Relaxed point defects in TlPr4Te3 (I4/mmm)

Each is one defect in a periodic cell, named by the atoms that it adds and removes. Nearby atoms may have rearranged, and its site needn't be the most stable one. Unless it was free, the lattice is the bulk crystal's, which may come from another functional.

One Te vacancy (Pr24Te17Tl6), relaxed in r2SCAN+rVV10:
47
Lattice="3.1952 -9.5857 -6.3934 3.1952 9.5857 -6.3934 19.1714 -12.7809 -12.7868" pbc="T T T"
Te 22.371 -12.773 -22.372
Pr 22.406 -9.587 -22.344
Te 19.174 -12.782 -19.176
Pr 19.175 -9.585 -19.152
Te 19.169 -6.389 -19.178
Te 19.181 -15.983 -15.983
Te 15.979 -12.781 -15.98
Pr 15.966 -9.587 -16.013
Pr 12.742 -6.387 -15.955
Te 15.927 -6.393 -15.996
Te 12.775 -3.202 -15.979
Pr 15.974 -3.198 -16.022
Pr 19.173 -12.793 -15.938
Te 19.169 -9.584 -15.934
Pr 19.143 -6.378 -15.94
Tl 12.779 -12.783 -12.793
Pr 15.981 -12.773 -12.776
Pr 12.781 -9.58 -12.792
Te 15.977 -9.586 -12.783
Pr 9.587 -6.391 -12.844
Tl 12.773 -6.39 -12.8
Pr 15.98 -6.398 -12.781
Te 9.586 -3.199 -12.792
Pr 12.779 -3.202 -12.79
Tl 6.392 0.01 -12.774
Pr 9.582 0.001 -12.781
Tl 12.786 -0.001 -12.787
Pr 9.614 -9.596 -9.555
Te 12.831 -9.584 -9.582
Pr 6.39 -6.394 -9.626
Te 9.588 -6.388 -9.643
Pr 12.786 -6.388 -9.633
Te 6.376 -3.163 -9.59
Pr 9.588 -3.182 -9.558
Pr 6.387 0.04 -9.623
Te 9.572 0.009 -9.59
Te 6.386 -6.39 -6.398
Pr 9.58 -6.39 -6.421
Tl 3.189 -3.206 -6.383
Pr 6.384 -3.197 -6.388
Pr 3.202 0.003 -6.397
Te 6.394 0.003 -6.395
Tl 3.205 3.195 -6.402
Pr 3.198 6.384 -6.401
Pr 3.196 -6.391 -6.336
Pr 3.197 -3.241 -3.234
Te 3.211 -0.037 -3.195
